Relaxed surfaces of Y2SiI2 (R-3m)

Miller indices refer to the conventional cell with roughly a = 4.2 Å, c = 34.0 Å. A slab's termination, or an adsorbate's site, needn't be the most stable one. Unless it was free, the lattice is the bulk crystal's, which may come from another functional.

A (0001) slab (2 I, 1 Si and 2 Y atoms), relaxed in r2SCAN+D4:
5
Lattice="4.2112 0 0 -2.1056 3.647 0 0 0 22.4122" pbc="T T F"
I 0 0 7.645
Y 2.106 1.216 9.656
Si 0 2.431 11.206
Y 0 0 12.756
I 2.106 1.216 14.767
